Relaxed structures from a DFT study of Re on Cu's site at the 1/2⟨110⟩ 60° dislocation in Cu (Fm-3m)

They can include metastable forms and reference structures, such as a clean host or a free molecule. Learned potentials proposed many of the starting structures, and made any amorphous part.

The defect in the dipole's cell (Cu629Re), relaxed in PBEsol with the first 423 atoms held:
630
Lattice="38.3183 0 -0.6299 1.134 24.7042 0.6525 0 0 7.559" pbc="T T T"
Cu 37.302 9.267 -0.253
Cu 34.447 11.239 -0.177
Cu 31.819 0.883 -0.057
Cu 25.798 4.902 -0.086
Cu 21.376 4.965 -0.121
Cu 16.905 5.121 -0.135
Cu 22.924 6.986 -0.073
Cu 27.272 6.958 -0.053
Cu 31.613 7.018 -0.056
Cu 18.603 7.118 -0.092
Cu 35.933 7.139 -0.117
Cu 33.022 9.123 -0.106
Cu 30.176 11.139 -0.064
Cu 36.321 1.027 0.007
Cu 33.232 2.956 -0.027
Cu 37.722 3.107 0.033
Cu 30.205 4.933 -0.049
Cu 34.618 5.036 -0.019
Cu 24.434 9.028 -0.037
Cu 28.729 9.04 -0.048
Cu 20.152 9.137 -0.045
Cu 1.882 7.311 0.271
Cu 34.638 21.572 0.59
Cu 36.044 23.65 0.636
Cu 2.519 1.179 0.718
Cu 0.779 5.183 0.729
Cu 37.773 19.651 0.664
Cu 39.147 21.733 0.676
Cu 3.948 3.23 0.837
Cu 36.519 17.538 0.844
Cu 7.054 1.239 0.867
Cu 38.01 13.446 0.908
Cu 11.574 1.232 0.953
Cu 8.514 3.272 1.002
Cu 5.376 5.264 1.049
Cu 36.582 11.314 0.997
Cu 35.155 15.408 1.004
Cu 13.071 3.241 1.051
Cu 19.151 5.034 1.129
Cu 14.624 5.216 1.125
Cu 9.965 5.306 1.124
Cu 38.073 7.225 1.056
Cu 35.164 9.186 1.094
Cu 33.741 13.292 1.095
Cu 34.068 0.947 1.237
Cu 31.001 2.902 1.207
Cu 23.59 4.921 1.154
Cu 28.002 4.907 1.194
Cu 32.408 4.977 1.225
Cu 20.756 7.04 1.176
Cu 25.098 6.959 1.198
Cu 29.444 6.98 1.209
Cu 33.777 7.071 1.185
Cu 16.478 7.215 1.163
Cu 8.213 7.37 1.197
Cu 12.332 7.409 1.169
Cu 26.582 9.021 1.222
Cu 22.288 9.067 1.22
Cu 30.876 9.075 1.191
Cu 18.027 9.23 1.212
Cu 13.807 9.441 1.219
Cu 9.595 9.493 1.25
Cu 32.311 11.181 1.15
Cu 35.471 3.026 1.258
Cu 36.843 5.107 1.274
Cu 5.38 9.435 1.33
Cu 6.79 11.538 1.327
Cu 15.279 11.455 1.26
Cu 11.032 11.574 1.276
Cu 8.23 13.638 1.325
Cu 12.496 13.624 1.302
Cu 9.696 15.72 1.333
Cu 13.987 15.659 1.337
Cu 6.839 17.767 1.347
Cu 3.883 19.775 1.335
Cu 2.234 23.81 1.326
Cu 4.005 7.338 1.35
Cu 2.533 11.462 1.442
Cu 3.964 13.57 1.393
Cu 1.111 15.571 1.445
Cu 5.401 15.675 1.358
Cu 2.503 17.683 1.365
Cu 11.186 17.778 1.36
Cu 8.288 19.837 1.367
Cu 12.703 19.811 1.406
Cu 5.296 21.849 1.355
Cu 9.753 21.882 1.421
Cu 6.732 23.905 1.412
Cu 1.119 9.351 1.524
Cu 14.21 21.822 1.469
Cu 11.227 23.913 1.505
Cu 0.26 1.11 1.93
Cu 35.528 19.575 1.856
Cu 36.899 21.653 1.904
Cu 33.785 23.576 1.852
Cu 38.3 23.733 1.927
Cu 1.669 3.186 1.986
Cu 38.663 17.619 2.031
Cu 4.785 1.219 2.052
Cu 9.318 1.248 2.18
Cu 13.827 1.177 2.232
Cu 6.231 3.251 2.2
Cu 3.078 5.236 2.17
Cu 38.716 11.397 2.162
Cu 37.29 15.494 2.156
Cu 34.39 17.446 2.242
Cu 15.343 3.156 2.32
Cu 10.794 3.279 2.294
Cu 37.302 9.267 2.267
Cu 34.447 11.239 2.343
Cu 35.876 13.363 2.262
Cu 25.798 4.902 2.434
Cu 21.376 4.965 2.399
Cu 16.905 5.121 2.384
Cu 7.662 5.286 2.365
Cu 12.299 5.29 2.387
Cu 22.924 6.986 2.447
Cu 18.603 7.118 2.427
Cu 35.933 7.139 2.403
Cu 14.389 7.326 2.424
Cu 10.282 7.41 2.438
Cu 33.022 9.123 2.414
Cu 31.819 0.883 2.463
Cu 36.321 1.027 2.526
Cu 33.232 2.956 2.492
Cu 30.205 4.933 2.47
Cu 34.618 5.036 2.501
Cu 27.272 6.958 2.466
Cu 31.613 7.018 2.463
Cu 6.117 7.343 2.503
Cu 24.434 9.028 2.483
Cu 28.729 9.04 2.472
Cu 20.152 9.137 2.475
Cu 15.915 9.339 2.473
Cu 7.49 9.461 2.54
Cu 11.7 9.499 2.49
Cu 30.176 11.139 2.456
Cu 17.398 11.351 2.517
Cu 13.156 11.537 2.525
Cu 37.722 3.107 2.552
Cu 4.665 11.505 2.634
Cu 8.911 11.566 2.556
Cu 6.098 13.609 2.611
Cu 10.362 13.648 2.569
Cu 14.627 13.561 2.56
Cu 7.548 15.706 2.6
Cu 11.843 15.705 2.593
Cu 4.669 17.732 2.61
Cu 13.359 17.744 2.632
Cu 9.011 17.784 2.611
Cu 1.675 19.72 2.579
Cu 6.086 19.815 2.609
Cu 10.493 19.836 2.647
Cu 3.066 21.799 2.589
Cu 7.524 21.876 2.647
Cu 4.482 23.87 2.623
Cu 3.256 9.406 2.669
Cu 1.828 13.517 2.715
Cu 3.254 15.63 2.651
Cu 11.98 21.866 2.709
Cu 8.982 23.918 2.724
Cu 1.882 7.311 2.79
Cu 13.468 23.881 2.791
Cu 34.638 21.572 3.11
Cu 2.519 1.179 3.238
Cu 0.779 5.183 3.249
Cu 37.773 19.651 3.183
Cu 39.147 21.733 3.195
Cu 36.044 23.65 3.156
Cu 7.054 1.239 3.387
Cu 3.948 3.23 3.357
Cu 38.01 13.446 3.427
Cu 36.519 17.538 3.364
Cu 11.574 1.232 3.472
Cu 8.514 3.272 3.521
Cu 36.582 11.314 3.517
Cu 35.155 15.408 3.524
Cu 13.071 3.241 3.571
Cu 19.151 5.034 3.649
Cu 14.624 5.216 3.644
Cu 5.376 5.264 3.569
Cu 9.965 5.306 3.644
Cu 38.073 7.225 3.576
Cu 35.164 9.186 3.614
Cu 33.741 13.292 3.615
Cu 31.001 2.902 3.727
Cu 23.59 4.921 3.674
Cu 28.002 4.907 3.713
Cu 32.408 4.977 3.744
Cu 20.756 7.04 3.696
Cu 25.098 6.959 3.718
Cu 29.444 6.98 3.729
Cu 33.777 7.071 3.705
Cu 16.478 7.215 3.683
Cu 8.213 7.37 3.717
Cu 12.332 7.409 3.689
Cu 26.582 9.021 3.741
Cu 22.288 9.067 3.739
Cu 30.876 9.075 3.711
Cu 18.027 9.23 3.732
Cu 13.807 9.441 3.739
Cu 32.311 11.181 3.669
Cu 34.068 0.947 3.757
Cu 35.471 3.026 3.777
Cu 36.843 5.107 3.793
Cu 5.38 9.435 3.849
Cu 9.595 9.493 3.769
Cu 6.79 11.538 3.847
Cu 15.279 11.455 3.779
Cu 11.032 11.574 3.796
Cu 8.23 13.638 3.844
Cu 12.496 13.624 3.822
Cu 2.234 23.81 3.846
Cu 4.005 7.338 3.87
Cu 3.964 13.57 3.913
Cu 5.401 15.675 3.878
Cu 9.696 15.72 3.853
Cu 13.987 15.659 3.857
Cu 2.503 17.683 3.885
Cu 6.839 17.767 3.866
Cu 11.186 17.778 3.88
Cu 3.883 19.775 3.854
Cu 8.288 19.837 3.887
Cu 12.703 19.811 3.925
Cu 5.296 21.849 3.875
Cu 9.753 21.882 3.941
Cu 6.732 23.905 3.932
Cu 1.119 9.351 4.043
Cu 2.533 11.462 3.961
Cu 1.111 15.571 3.965
Cu 14.21 21.822 3.989
Cu 11.227 23.913 4.024
Cu 0.26 1.11 4.449
Cu 35.528 19.575 4.376
Cu 36.899 21.653 4.424
Cu 33.785 23.576 4.372
Cu 38.3 23.733 4.447
Cu 1.669 3.186 4.505
Cu 38.663 17.619 4.55
Cu 4.785 1.219 4.571
Cu 9.318 1.248 4.7
Cu 6.231 3.251 4.719
Cu 3.078 5.236 4.69
Cu 38.716 11.397 4.681
Cu 37.29 15.494 4.676
Cu 13.827 1.177 4.751
Cu 15.343 3.156 4.84
Cu 10.794 3.279 4.814
Cu 37.302 9.267 4.786
Cu 35.876 13.363 4.781
Cu 34.39 17.446 4.762
Cu 21.376 4.965 4.919
Cu 16.905 5.121 4.904
Cu 7.662 5.286 4.885
Cu 12.299 5.29 4.907
Cu 18.603 7.118 4.947
Cu 35.933 7.139 4.922
Cu 14.389 7.326 4.943
Cu 33.022 9.123 4.934
Cu 34.447 11.239 4.862
Cu 31.819 0.883 4.982
Cu 36.321 1.027 5.046
Cu 33.232 2.956 5.012
Cu 25.798 4.902 4.953
Cu 30.205 4.933 4.99
Cu 34.618 5.036 5.02
Cu 22.924 6.986 4.966
Cu 27.272 6.958 4.986
Cu 31.613 7.018 4.983
Cu 6.117 7.343 5.022
Cu 10.282 7.41 4.958
Cu 24.434 9.028 5.003
Cu 28.729 9.04 4.992
Cu 20.152 9.137 4.994
Cu 15.915 9.339 4.992
Cu 11.7 9.499 5.01
Cu 30.176 11.139 4.975
Cu 17.398 11.351 5.037
Cu 13.156 11.537 5.045
Cu 37.722 3.107 5.072
Cu 7.49 9.461 5.06
Cu 8.911 11.566 5.076
Cu 6.098 13.609 5.131
Cu 10.362 13.648 5.089
Cu 14.627 13.561 5.08
Cu 7.548 15.706 5.12
Cu 11.843 15.705 5.113
Cu 4.669 17.732 5.129
Cu 9.011 17.784 5.13
Cu 1.675 19.72 5.099
Cu 6.086 19.815 5.129
Cu 3.066 21.799 5.109
Cu 4.482 23.87 5.142
Cu 3.256 9.406 5.188
Cu 4.665 11.505 5.153
Cu 1.828 13.517 5.234
Cu 3.254 15.63 5.17
Cu 13.359 17.744 5.151
Cu 10.493 19.836 5.167
Cu 7.524 21.876 5.167
Cu 11.98 21.866 5.229
Cu 8.982 23.918 5.244
Cu 1.882 7.311 5.31
Cu 13.468 23.881 5.311
Cu 34.638 21.571 5.63
Cu 37.773 19.651 5.703
Cu 39.147 21.733 5.715
Cu 36.044 23.65 5.675
Cu 2.519 1.179 5.758
Cu 0.779 5.183 5.768
Cu 7.054 1.239 5.907
Cu 3.948 3.23 5.877
Cu 38.01 13.446 5.947
Cu 36.519 17.538 5.883
Cu 11.574 1.232 5.992
Cu 8.514 3.272 6.041
Cu 36.582 11.314 6.036
Cu 35.155 15.408 6.043
Cu 13.071 3.241 6.09
Cu 5.376 5.264 6.088
Cu 38.073 7.225 6.096
Cu 35.164 9.186 6.133
Cu 33.741 13.292 6.134
Cu 31.001 2.902 6.247
Cu 23.59 4.921 6.194
Cu 28.002 4.907 6.233
Cu 19.151 5.034 6.168
Cu 14.624 5.216 6.164
Cu 9.965 5.306 6.164
Cu 20.756 7.04 6.215
Cu 25.098 6.959 6.237
Cu 29.444 6.98 6.249
Cu 33.777 7.071 6.224
Cu 16.478 7.215 6.202
Cu 8.213 7.37 6.236
Cu 12.332 7.409 6.209
Cu 30.876 9.075 6.231
Cu 32.311 11.181 6.189
Cu 34.068 0.947 6.277
Cu 35.471 3.026 6.297
Cu 32.408 4.977 6.264
Cu 36.843 5.107 6.313
Cu 26.582 9.021 6.261
Cu 22.288 9.067 6.259
Cu 18.027 9.23 6.251
Cu 13.807 9.441 6.258
Cu 9.595 9.493 6.289
Cu 15.279 11.455 6.299
Cu 11.032 11.574 6.316
Cu 12.496 13.624 6.342
Cu 4.005 7.338 6.389
Cu 5.38 9.435 6.369
Cu 6.79 11.538 6.367
Cu 3.964 13.57 6.433
Cu 8.23 13.638 6.364
Cu 5.401 15.675 6.397
Cu 9.696 15.72 6.373
Cu 13.987 15.659 6.377
Cu 2.503 17.683 6.404
Cu 6.839 17.767 6.386
Cu 11.186 17.778 6.4
Cu 3.883 19.775 6.374
Cu 8.288 19.837 6.406
Cu 12.703 19.811 6.445
Cu 5.296 21.849 6.395
Cu 2.234 23.81 6.365
Cu 2.533 11.462 6.481
Cu 1.111 15.571 6.484
Cu 14.21 21.822 6.509
Cu 9.753 21.882 6.461
Cu 6.732 23.905 6.452
Cu 11.227 23.913 6.544
Cu 1.119 9.351 6.563
Cu 35.528 19.575 6.895
Cu 36.899 21.653 6.944
Cu 33.785 23.576 6.892
Cu 0.26 1.11 6.969
Cu 1.669 3.186 7.025
Cu 38.3 23.733 6.966
Cu 4.785 1.219 7.091
Cu 38.663 17.619 7.07
Cu 9.318 1.248 7.22
Cu 6.231 3.251 7.239
Cu 3.078 5.236 7.209
Cu 38.716 11.397 7.201
Cu 37.29 15.494 7.196
Cu 13.827 1.177 7.271
Cu 10.794 3.279 7.334
Cu 35.876 13.363 7.301
Cu 34.39 17.446 7.281
Cu 15.343 3.156 7.359
Cu 7.662 5.286 7.405
Cu 12.299 5.29 7.426
Cu 6.117 7.343 7.542
Cu 14.389 7.326 7.463
Cu 10.282 7.41 7.478
Cu 15.915 9.339 7.512
Cu 11.7 9.499 7.53
Cu 7.49 9.461 7.58
Cu 17.398 11.351 7.556
Cu 13.156 11.537 7.565
Cu 8.911 11.566 7.595
Cu 10.362 13.648 7.61
Cu 14.627 13.561 7.599
Cu 7.548 15.706 7.64
Cu 11.843 15.705 7.633
Cu 4.669 17.732 7.649
Cu 1.675 19.72 7.619
Cu 6.086 19.815 7.648
Cu 3.066 21.799 7.628
Cu 3.256 9.406 7.708
Cu 4.665 11.505 7.673
Cu 6.098 13.609 7.651
Cu 3.254 15.63 7.69
Cu 13.359 17.744 7.671
Cu 9.011 17.784 7.651
Cu 10.493 19.836 7.686
Cu 7.524 21.876 7.688
Cu 11.98 21.866 7.75
Cu 4.482 23.87 7.662
Cu 1.828 13.517 7.754
Cu 8.982 23.918 7.763
Cu 13.468 23.881 7.83
Cu 18.336 0.996 -0.265
Cu 27.326 0.83 -0.155
Cu 22.832 0.856 -0.229
Cu 19.851 2.97 -0.184
Cu 24.317 2.87 -0.146
Cu 28.775 2.872 -0.083
Cu 31.609 13.243 -0.091
Cu 25.913 11.088 -0.016
Cu 21.644 11.159 -0.005
Cu 23.115 13.177 0.029
Cu 27.362 13.177 -0.004
Cu 28.777 15.289 0.008
Cu 30.155 17.399 0.035
Cu 24.572 15.211 0.064
Cu 25.964 17.349 0.116
Cu 21.9 17.415 0.131
Re 24.012 19.41 0.166
Cu 28.658 19.461 0.202
Cu 25.526 21.48 0.271
Cu 22.473 23.558 0.327
Cu 33.241 19.515 0.438
Cu 30.083 21.496 0.381
Cu 26.995 23.503 0.39
Cu 31.522 23.529 0.526
Cu 20.588 0.909 1.01
Cu 16.082 1.09 0.985
Cu 25.075 0.824 1.061
Cu 22.087 2.908 1.092
Cu 26.544 2.857 1.144
Cu 17.603 3.059 1.066
Cu 29.571 0.843 1.158
Cu 28.045 11.107 1.227
Cu 29.482 13.211 1.22
Cu 30.892 15.311 1.211
Cu 32.266 17.403 1.168
Cu 23.778 11.101 1.254
Cu 19.517 11.247 1.256
Cu 25.243 13.152 1.277
Cu 20.988 13.26 1.295
Cu 16.753 13.471 1.3
Cu 22.458 15.263 1.337
Cu 26.674 15.254 1.3
Cu 18.246 15.488 1.344
Cu 28.052 17.378 1.349
Cu 23.936 17.25 1.414
Cu 19.798 17.504 1.39
Cu 15.525 17.684 1.384
Cu 26.354 19.444 1.438
Cu 21.679 19.517 1.436
Cu 17.144 19.687 1.427
Cu 30.939 19.482 1.534
Cu 23.233 21.496 1.508
Cu 18.696 21.662 1.489
Cu 15.711 23.816 1.549
Cu 27.804 21.48 1.57
Cu 24.73 23.509 1.612
Cu 20.217 23.634 1.57
Cu 29.254 23.509 1.71
Cu 32.362 21.517 1.751
Cu 22.831 0.85 2.29
Cu 18.337 0.995 2.254
Cu 19.849 2.976 2.333
Cu 27.316 0.821 2.366
Cu 24.317 2.868 2.373
Cu 28.771 2.867 2.438
Cu 31.609 13.243 2.429
Cu 33.019 15.344 2.382
Cu 25.914 11.085 2.503
Cu 21.643 11.159 2.515
Cu 27.362 13.179 2.516
Cu 28.778 15.288 2.526
Cu 23.114 13.178 2.55
Cu 18.873 13.367 2.558
Cu 24.576 15.198 2.593
Cu 20.355 15.381 2.601
Cu 16.123 15.583 2.602
Cu 25.986 17.334 2.64
Cu 30.152 17.401 2.555
Cu 21.874 17.391 2.652
Cu 17.676 17.601 2.65
Cu 24.002 19.421 2.702
Cu 28.649 19.461 2.721
Cu 19.39 19.6 2.691
Cu 14.917 19.76 2.679
Cu 16.448 21.751 2.741
Cu 25.508 21.454 2.792
Cu 20.951 21.572 2.757
Cu 22.471 23.552 2.849
Cu 17.961 23.728 2.82
Cu 30.079 21.495 2.902
Cu 26.98 23.488 2.909
Cu 33.243 19.515 2.957
Cu 31.522 23.529 3.046
Cu 20.582 0.921 3.527
Cu 16.082 1.091 3.505
Cu 25.072 0.822 3.58
Cu 22.088 2.906 3.611
Cu 17.604 3.058 3.586
Cu 29.569 0.841 3.678
Cu 26.544 2.857 3.664
Cu 28.045 11.106 3.746
Cu 29.482 13.211 3.74
Cu 30.891 15.312 3.731
Cu 32.267 17.403 3.686
Cu 23.778 11.1 3.773
Cu 19.517 11.247 3.775
Cu 25.246 13.14 3.799
Cu 20.99 13.264 3.815
Cu 16.753 13.47 3.82
Cu 26.676 15.253 3.822
Cu 22.462 15.274 3.855
Cu 18.245 15.487 3.864
Cu 23.93 17.293 3.904
Cu 28.055 17.382 3.873
Cu 19.796 17.506 3.912
Cu 15.525 17.683 3.902
Cu 21.665 19.507 3.948
Cu 17.14 19.687 3.948
Cu 26.349 19.435 3.957
Cu 23.223 21.481 4.024
Cu 18.692 21.663 4.01
Cu 30.94 19.482 4.053
Cu 27.79 21.47 4.09
Cu 24.723 23.496 4.13
Cu 20.214 23.637 4.09
Cu 15.71 23.816 4.068
Cu 29.25 23.504 4.228
Cu 32.363 21.517 4.271
Cu 22.831 0.851 4.809
Cu 18.336 0.995 4.776
Cu 27.317 0.821 4.884
Cu 24.316 2.869 4.893
Cu 19.85 2.974 4.856
Cu 31.608 13.244 4.948
Cu 33.018 15.345 4.902
Cu 28.772 2.868 4.957
Cu 25.914 11.083 5.026
Cu 21.643 11.159 5.035
Cu 27.363 13.179 5.034
Cu 28.78 15.288 5.048
Cu 23.114 13.18 5.068
Cu 18.873 13.367 5.079
Cu 24.575 15.208 5.097
Cu 20.356 15.382 5.122
Cu 16.122 15.583 5.122
Cu 30.154 17.4 5.074
Cu 25.986 17.332 5.151
Cu 21.875 17.392 5.169
Cu 17.676 17.602 5.168
Cu 23.999 19.417 5.19
Cu 28.651 19.459 5.24
Cu 19.39 19.6 5.211
Cu 14.917 19.76 5.201
Cu 25.502 21.45 5.306
Cu 20.95 21.575 5.273
Cu 16.447 21.751 5.262
Cu 17.96 23.728 5.34
Cu 30.078 21.493 5.418
Cu 26.979 23.487 5.428
Cu 22.467 23.564 5.357
Cu 33.24 19.514 5.476
Cu 31.522 23.529 5.565
Cu 20.587 0.911 6.048
Cu 16.082 1.09 6.024
Cu 25.073 0.825 6.1
Cu 22.087 2.907 6.129
Cu 17.602 3.06 6.105
Cu 29.57 0.842 6.197
Cu 26.544 2.857 6.183
Cu 32.266 17.403 6.206
Cu 23.778 11.101 6.291
Cu 28.045 11.109 6.266
Cu 19.517 11.247 6.295
Cu 25.243 13.153 6.317
Cu 29.482 13.212 6.26
Cu 20.989 13.261 6.335
Cu 16.753 13.47 6.339
Cu 26.675 15.252 6.344
Cu 30.892 15.311 6.251
Cu 22.458 15.265 6.373
Cu 18.245 15.487 6.384
Cu 23.935 17.26 6.399
Cu 28.053 17.378 6.395
Cu 19.797 17.503 6.435
Cu 15.526 17.683 6.421
Cu 26.359 19.443 6.475
Cu 21.679 19.522 6.462
Cu 17.145 19.687 6.469
Cu 23.224 21.512 6.534
Cu 18.696 21.662 6.53
Cu 30.939 19.482 6.573
Cu 27.804 21.477 6.608
Cu 24.728 23.51 6.649
Cu 20.217 23.635 6.611
Cu 15.712 23.816 6.588
Cu 29.254 23.507 6.747
Cu 32.362 21.517 6.79
Cu 33.02 15.344 7.422
Cu 18.872 13.368 7.598
Cu 20.36 15.387 7.641
Cu 16.123 15.583 7.641
Cu 17.673 17.601 7.689
Cu 19.396 19.6 7.731
Cu 14.917 19.76 7.719
Cu 20.951 21.575 7.796
Cu 16.445 21.752 7.781
Cu 17.961 23.728 7.86
